Relaxed structures from a DFT study of a Si dangling bond (backed by two Si and one O) near the interface of HfO2/SiO2 on Si(001)

They can include metastable forms and reference structures, such as a clean host or a free molecule. Learned potentials proposed many of the starting structures, and made any amorphous part.

A periodic cell (H7Hf66O260Si244, net moment 1 μB), relaxed in HSE06:
577
Lattice="10.8885 10.8885 0 -10.8885 10.8885 0 1.0762 -0.3654 37.9438" pbc="T T T"
O -2.562 8.107 0.212
O -8.029 13.609 0.157
O 2.855 13.615 0.155
O -2.557 18.992 0.209
Si -1.421 9.261 0.264
Si -6.852 14.731 0.29
Si 4.036 14.735 0.288
Si -1.419 20.149 0.263
Si 1.6 1.722 0.422
Si 2.013 7.051 0.377
Si -6.778 9.385 0.429
Si 1.596 12.619 0.419
Si 2.011 17.938 0.372
Si -3.681 6.968 0.498
Si 4.119 9.399 0.456
Si -3.677 17.856 0.496
Si -1.708 3.567 0.62
Si -3.379 12.679 0.579
Si 7.509 12.677 0.578
Si -1.709 14.457 0.621
Si 0.248 8.143 1.546
Si 0.25 19.031 1.546
Si -8.056 10.937 1.623
Si 2.822 10.951 1.629
Si 3.031 5.455 1.717
Si -5.249 8.188 1.747
Si -2.403 10.898 1.715
Si 8.487 10.898 1.713
Si -5.213 13.663 1.663
Si 5.675 13.664 1.66
Si 3.03 16.345 1.716
Si -2.575 5.38 1.802
Si 5.648 8.182 1.753
Si -2.575 16.269 1.803
Si 0.105 2.757 1.855
Si 0.104 13.648 1.857
Si -1.098 6.789 2.994
Si -9.357 9.529 2.997
Si 1.527 9.529 2.998
Si -3.851 9.567 3.046
Si 7.04 9.568 3.046
Si -6.614 12.262 2.979
Si 4.276 12.265 2.979
Si -1.097 17.678 2.993
Si 1.563 4.154 3.066
Si -6.544 6.796 3.124
Si 4.346 6.79 3.127
Si 1.563 15.044 3.065
Si -1.102 1.287 3.189
Si -3.962 4.103 3.156
Si -1.102 12.175 3.19
Si -3.962 14.991 3.158
Si -2.537 2.703 4.431
Si 0.216 5.485 4.436
Si -7.974 8.186 4.381
Si -2.481 8.16 4.367
Si 2.916 8.187 4.378
Si -5.256 10.911 4.381
Si 5.633 10.911 4.379
Si -7.958 13.623 4.375
Si -2.537 13.591 4.432
Si 2.93 13.625 4.374
Si 0.216 16.373 4.436
Si -2.479 19.048 4.366
Si -5.244 5.463 4.532
Si -10.63 10.831 4.492
Si 0.256 10.831 4.495
Si -5.244 16.346 4.537
Si -1.154 4.087 5.765
Si 4.252 4.074 5.801
Si -3.83 6.831 5.797
Si 1.571 6.843 5.772
Si -6.601 9.539 5.755
Si -1.153 9.492 5.792
Si 4.288 9.54 5.753
Si -3.905 12.248 5.775
Si 6.984 12.248 5.773
Si -9.281 12.255 5.781
Si 1.607 12.256 5.78
Si -1.154 14.975 5.766
Si 4.253 14.967 5.798
Si -3.829 17.719 5.797
Si 1.57 17.73 5.774
Si -1.15 20.381 5.79
Si 0.214 2.724 7.123
Si 2.911 5.469 7.127
Si -5.226 8.187 7.13
Si 5.663 8.188 7.128
Si -2.526 10.882 7.107
Si 8.365 10.882 7.105
Si -5.25 13.612 7.134
Si 0.215 13.613 7.123
Si 5.639 13.614 7.131
Si 2.911 16.358 7.128
Si -2.494 5.445 7.155
Si 0.209 8.154 7.157
Si -7.935 10.902 7.153
Si 2.954 10.903 7.151
Si -2.494 16.333 7.156
Si 0.208 19.043 7.158
Si -1.171 1.359 8.464
Si -3.888 4.079 8.487
Si 1.561 4.112 8.48
Si -6.593 6.807 8.481
Si -1.143 6.803 8.527
Si 4.296 6.807 8.48
Si -9.316 9.526 8.489
Si -3.861 9.543 8.493
Si 1.573 9.526 8.488
Si 7.028 9.544 8.491
Si -1.171 12.247 8.465
Si -6.574 12.263 8.516
Si 4.315 12.264 8.514
Si -3.888 14.967 8.488
Si 1.561 15 8.48
Si -1.144 17.692 8.527
Si 2.954 2.782 9.826
Si -7.935 8.178 9.848
Si 2.953 8.178 9.847
Si 0.17 10.865 9.817
Si 11.058 10.866 9.817
Si -2.54 13.593 9.844
Si 8.349 13.593 9.843
Si 2.954 13.67 9.826
Si -5.24 5.443 9.85
Si 0.211 5.439 9.875
Si 5.649 5.443 9.85
Si -2.521 8.174 9.867
Si 8.367 8.174 9.867
Si -5.194 10.909 9.861
Si 5.695 10.909 9.859
Si 0.211 16.327 9.875
Si 1.562 1.376 11.06
Si 1.563 12.265 11.059
Si -1.203 4.082 11.183
Si -3.901 6.814 11.207
Si 1.586 6.819 11.205
Si 6.988 6.815 11.207
Si -6.533 9.531 11.188
Si 4.357 9.531 11.186
Si -1.203 14.97 11.183
Si 1.586 17.707 11.206
Si 4.316 4.103 11.259
Si -1.182 9.536 11.252
Si 9.706 9.536 11.252
Si -3.861 12.244 11.276
Si 7.027 12.245 11.275
Si 4.316 14.992 11.259
Si 0.174 2.651 12.418
Si -7.921 10.972 12.389
Si 2.968 10.972 12.388
Si 0.174 13.54 12.418
Si -2.55 5.462 12.559
Si 2.966 5.516 12.593
Si -5.206 8.178 12.621
Si 0.22 8.171 12.564
Si 5.682 8.179 12.62
Si -5.212 13.617 12.645
Si 5.677 13.617 12.645
Si -2.55 16.35 12.559
Si 2.966 16.404 12.593
Si 0.22 19.06 12.564
Si -2.557 10.847 12.685
Si 8.331 10.847 12.684
Si 1.53 4.042 13.69
Si -9.221 9.603 13.729
Si 1.668 9.603 13.729
Si 1.53 14.93 13.69
Si -1.159 6.815 13.914
Si -6.611 12.202 13.915
Si -1.102 12.209 13.911
Si 4.278 12.202 13.914
Si 9.787 12.209 13.911
Si -1.159 17.704 13.914
Si -6.636 6.921 14.036
Si 4.252 6.922 14.036
Si -3.877 15.011 14.008
Si 7.012 15.011 14.008
Si -3.884 9.477 14.138
Si 7.005 9.477 14.137
Si 0.044 5.178 15.048
Si 0.044 16.066 15.048
Si 0.562 0.185 15.146
Si 2.62 2.519 15.051
Si 0.563 11.073 15.146
Si 2.62 13.407 15.051
Si -2.164 2.967 15.168
Si -7.609 8.778 15.204
Si 3.28 8.778 15.203
Si -5.79 10.402 15.215
Si 5.098 10.402 15.215
Si -2.165 13.855 15.168
Si -5.034 5.767 15.3
Si 5.855 5.767 15.3
Si -2.646 7.843 15.452
Si 8.242 7.844 15.452
O 1.562 1.395 15.584
O -1.05 4.083 15.646
O 1.563 12.283 15.584
O -1.05 14.971 15.646
O -3.825 6.763 15.752
O 7.063 6.764 15.752
H 0.83 5.802 16.135
H 0.828 16.689 16.136
O 3.041 3.332 16.392
O 3.041 14.221 16.392
O 0.321 10.252 16.547
O -2.721 13.088 16.498
O 8.168 13.088 16.498
O 0.321 21.141 16.547
H -5.511 10.829 16.616
H 5.378 10.829 16.616
O 5.124 5.402 16.708
O 2.499 8.663 16.673
O 5.124 16.29 16.708
O 2.499 19.551 16.673
O -1.975 8.1 16.938
O -1.976 18.989 16.938
Si 1.293 9.371 17.52
Si 1.293 20.26 17.52
Si 2.58 3.394 17.939
Si 2.58 14.282 17.939
O -4.422 14.432 17.893
O 6.467 14.432 17.892
O -0.849 5.931 17.983
Si -3.03 13.613 17.995
Si 7.858 13.613 17.995
O -0.849 16.82 17.983
O 1.063 3.998 18.068
Si 5.311 4.648 18.113
O 1.063 14.886 18.068
Si 5.311 15.536 18.113
Si -1.095 7.519 18.181
O 0.342 8.258 18.205
Si -1.095 18.408 18.181
O 0.342 19.147 18.205
O -1.672 3.494 18.474
O -1.672 14.383 18.473
O 3.82 4.216 18.614
Si -0.393 4.51 18.634
O -8.23 12.802 18.555
O 2.658 12.801 18.555
O 3.82 15.104 18.614
Si -0.393 15.398 18.634
O -8.92 10.273 18.681
O 1.968 10.273 18.68
O -3.421 12.398 18.959
O 7.467 12.398 18.958
O -4.95 5.569 19.288
O 5.939 5.569 19.288
Si -8.829 11.662 19.511
Si 2.06 11.662 19.511
O -1.865 7.764 19.617
O -1.865 18.653 19.617
O 0.556 1.274 19.883
O 0.555 12.163 19.882
O -4.229 10.09 19.971
O 6.66 10.09 19.971
O -0.184 4.744 20.206
Si -3.36 11.447 20.248
Si 7.529 11.447 20.248
O -0.184 15.632 20.206
O -1.768 11.155 20.448
O 9.121 11.155 20.448
Si -4.516 5.198 20.805
Si -4.516 16.086 20.805
O -7.963 11.499 20.858
O 2.926 11.499 20.857
Si -0.503 1.042 21.052
O -3.076 4.546 21.09
Si -0.503 11.93 21.052
O -3.076 15.434 21.09
Si -1.694 8 21.215
Si -1.694 18.888 21.215
Hf -4.897 8.811 21.294
Hf 5.991 8.811 21.294
O -5.622 15.065 21.439
O 5.267 15.065 21.439
O -4.523 6.672 21.499
O 6.365 6.672 21.499
O -0.536 8.958 21.614
O -3.824 12.112 21.635
O 7.065 12.112 21.634
O -0.536 19.847 21.614
O 3.242 5.781 21.672
O 3.242 16.67 21.672
Hf -1.182 4.478 21.822
Hf -1.182 15.366 21.821
O -0.86 2.427 21.893
O -6.742 8.249 21.881
O 4.147 8.249 21.881
O -0.86 13.315 21.893
O -3.042 8.568 22.03
O 7.847 8.568 22.03
O -1.578 6.587 22.061
O -1.579 17.475 22.061
O 2.842 3.171 22.175
Si 3.877 4.391 22.198
O 1.553 7.725 22.153
O 2.842 14.059 22.175
Si 3.877 15.279 22.198
O 1.553 18.614 22.153
O 0.152 0.294 22.333
O 0.152 11.183 22.333
Si 3.012 7.21 22.374
Si 3.012 18.099 22.373
O -5.477 10.274 22.576
O 5.412 10.274 22.576
Hf -7.76 11.946 22.771
Hf 3.128 11.946 22.771
O 0.381 4.821 23.148
Hf 0.694 9.254 23.129
O 0.381 15.71 23.148
Hf 0.694 20.143 23.129
Hf -3.317 6.65 23.32
O -8.298 9.981 23.28
O 2.591 9.981 23.28
Hf -3.317 17.538 23.32
Hf -4.316 11.754 23.524
Hf 6.573 11.754 23.523
O -6.006 12.841 23.572
O 4.883 12.841 23.572
O 1.579 1.839 23.721
O 1.579 12.727 23.721
O -4.425 5.027 23.828
O -4.425 15.916 23.828
Hf -0.457 1.562 23.948
O 3.833 4.622 23.852
O -2.041 4.883 23.944
Hf -0.458 12.451 23.948
O 3.833 15.51 23.852
O -2.041 15.771 23.943
O 3.344 7.232 24.046
O -5.013 7.625 24.044
O 5.875 7.625 24.044
O -2.488 12.891 24.002
O 8.4 12.891 24.002
O 3.344 18.121 24.045
Hf -6.45 9.213 24.126
Hf 4.439 9.213 24.126
Hf 1.836 3.849 24.177
Hf 1.836 14.737 24.177
Hf -0.471 6.051 24.728
O 0.567 7.847 24.661
O -0.254 10.632 24.734
O 10.635 10.632 24.734
Hf -0.471 16.939 24.727
O 0.567 18.736 24.661
O -2.169 7.455 24.78
O -2.169 18.344 24.78
O -4.674 10.173 24.894
O 6.215 10.173 24.893
Hf 5.036 5.937 24.992
Hf -3.396 14.514 25.016
Hf 7.493 14.514 25.016
Hf 5.037 16.826 24.992
O -7.181 11.236 25.07
O 3.707 11.236 25.069
O 0.11 3.081 25.26
O 0.11 13.969 25.259
O 1.368 5.502 25.455
O -4.321 12.584 25.526
O 6.568 12.584 25.525
O 1.368 16.391 25.454
Hf -6.358 13.094 25.707
Hf 4.53 13.094 25.706
O 2.707 3.024 25.893
O 2.707 13.913 25.892
O -5.31 14.914 25.934
O 5.578 14.914 25.933
Hf 2.15 7.333 26.011
O -7.185 8.791 26.026
O 3.703 8.791 26.026
Hf 2.15 18.222 26.01
O -4.197 6.287 26.332
O 6.691 6.286 26.332
O 3.747 6.043 26.51
O -2.283 9.782 26.519
O 8.606 9.783 26.519
O 3.747 16.931 26.509
O -1.108 6.013 26.605
O -1.108 16.901 26.604
Hf -2.592 7.596 26.781
Hf 8.296 7.595 26.78
Hf -0.364 10.445 26.789
Hf 10.524 10.445 26.789
Hf -4.065 10.66 26.754
Hf 6.824 10.661 26.753
O 1.454 0.789 26.86
O -2.909 3.77 26.912
O 1.276 9.137 26.873
Hf -7.872 10.486 26.913
Hf 3.016 10.487 26.912
O 1.454 11.678 26.859
O -2.909 14.658 26.912
O 1.277 20.025 26.873
O -0.962 1.472 27.047
O -0.963 12.361 27.046
Hf 0.932 2.726 27.161
Hf 0.932 13.615 27.16
O -6.202 11.805 27.349
O 4.687 11.805 27.348
O -4.386 8.842 27.564
O 6.502 8.842 27.563
Hf -4.383 4.934 27.899
Hf -4.383 15.822 27.899
O -0.918 7.947 28.02
O -0.918 18.836 28.02
O 1.936 6.915 28.067
O 1.936 17.804 28.066
O -0.508 3.929 28.203
O -3.633 12.044 28.182
O 7.255 12.044 28.181
O -0.508 14.818 28.203
O 2.236 3.8 28.322
O 2.236 14.688 28.321
Hf -2.021 13.402 28.382
Hf 8.868 13.402 28.382
Hf 3.373 5.484 28.494
O -2.867 6.189 28.547
O -5.985 14.586 28.473
O 4.904 14.586 28.473
Hf 3.374 16.372 28.494
O -2.868 17.077 28.547
Hf -0.936 5.873 28.746
Hf -0.936 16.762 28.745
O -5.676 6.415 28.847
O 5.212 6.415 28.847
O -8.118 9.73 28.875
O 2.77 9.731 28.875
O -0.27 10.342 28.869
O 10.619 10.342 28.869
Hf 0.828 8.525 28.976
Hf 0.828 19.413 28.975
Hf -5.298 12.784 29.204
Hf 5.59 12.784 29.203
O 0.918 1.883 29.362
Hf -5.123 8.352 29.393
Hf 5.766 8.352 29.392
O 0.917 12.771 29.361
O -3.595 14.368 29.412
O 7.294 14.369 29.412
O -5.489 10.502 29.652
O 5.399 10.502 29.65
O -7.164 12.412 29.901
O 3.725 12.412 29.9
O 0.172 6.95 30.111
O 0.172 17.838 30.11
Hf 2.352 2.986 30.205
Hf 2.351 13.874 30.204
O -1.626 12.77 30.268
O 9.263 12.77 30.268
O 2.89 5.12 30.378
O -3.515 8.231 30.381
O 7.374 8.231 30.379
O 2.889 16.008 30.377
Hf -7.285 10.382 30.526
Hf 3.604 10.383 30.525
Hf 0 11.387 30.583
Hf 10.889 11.386 30.583
O -1.347 4.655 30.766
O -1.347 15.544 30.764
O -6.474 8.5 30.901
O 4.414 8.501 30.899
O 0.901 9.37 30.883
O 0.903 20.259 30.882
O -5.036 13.39 31.248
O 5.853 13.39 31.246
Hf -2.963 14.14 31.401
Hf 7.926 14.141 31.401
O 1.94 0.858 31.607
O 1.939 11.748 31.606
O 1.066 3.698 31.67
O 1.065 14.586 31.669
Si -3.173 8.42 31.945
Si 7.715 8.421 31.943
Si -0.303 4.504 31.978
Si -0.304 15.393 31.977
O 3.513 3.402 32.063
O -3.815 4.931 32.096
Hf 0.274 7.874 32.14
O 3.513 14.29 32.061
O -3.815 15.819 32.096
Hf 0.274 18.763 32.14
O -1.714 7.858 32.196
O -1.714 18.747 32.194
O 2.403 7.225 32.26
O -3.42 9.963 32.33
O 7.468 9.964 32.328
O -1.008 10.996 32.279
O 9.88 10.996 32.278
O 2.403 18.113 32.26
Hf 2.52 5.2 32.462
Si -6.061 13.494 32.515
Si 4.827 13.494 32.514
Hf 2.519 16.088 32.461
O 0.358 5.824 32.617
O -3.069 12.607 32.637
O 7.82 12.608 32.636
O 0.357 16.712 32.615
O -7.68 9.851 32.701
O 3.208 9.851 32.699
O -4.375 7.6 32.764
O 6.513 7.6 32.762
Si -2.474 11.148 32.932
Si 8.414 11.148 32.931
O -6.644 12.017 32.88
O 4.244 12.017 32.878
O 4.736 5.967 32.953
Hf -6.828 7.966 32.964
Hf 4.062 7.968 32.96
Si -8.152 11.371 32.996
Si 2.736 11.372 32.994
O 4.737 16.854 32.953
O -1.103 3.6 33.095
Si -4.504 5.951 33.104
Si 6.384 5.952 33.103
O -1.105 14.489 33.093
O 0.296 8.715 33.936
O -5.462 14.197 33.857
O 5.427 14.197 33.855
O 0.295 19.606 33.935
O 1.918 0.787 34.316
O 1.918 11.677 34.315
O 2.448 5.226 34.422
O 2.445 16.11 34.421
O -3.697 5.849 34.517
O -3.699 16.739 34.517
O -2.619 10.966 34.554
O 8.268 10.965 34.553
Si -0.897 3.44 34.753
O 3.423 7.642 34.818
Si -0.897 14.33 34.75
O 3.421 18.524 34.82
O 0.626 2.885 35.103
O 0.625 13.775 35.1
O 3.487 2.525 35.344
O -1.257 4.908 35.307
O -1.623 7.459 35.257
O -2.088 13.397 35.272
O 3.487 13.414 35.342
O 8.8 13.395 35.271
O -1.258 15.799 35.305
O -1.625 18.35 35.255
Si 2.455 6.477 35.44
Si -0.132 8.138 35.37
Si -5.777 13.676 35.383
Si 5.111 13.675 35.383
Si 2.45 17.36 35.441
Si -0.133 19.028 35.368
Si 1.957 1.948 35.458
Si -2.404 6.06 35.487
O -4.683 12.46 35.522
O 6.205 12.459 35.521
Si 1.957 12.839 35.455
Si -2.404 16.951 35.486
Si -3.071 12.136 35.569
Si 7.817 12.134 35.569
O 0.948 6.995 35.735
O 0.944 17.882 35.731
O -0.086 9.215 36.615
O -5.454 14.675 36.631
O 5.435 14.676 36.629
O -0.085 20.104 36.614
O 1.873 1.248 36.915
O 2.887 5.918 36.904
O 1.871 12.141 36.913
O 2.873 16.795 36.905
O -3.029 6.001 36.983
O -3.029 16.889 36.982
O -2.739 11.681 37.072
O 8.15 11.68 37.071
H -0.155 3.625 37.234
H -5.056 9.594 37.163
H -0.156 14.515 37.234
O -6.787 7.891 37.9
O 4.106 7.904 37.928
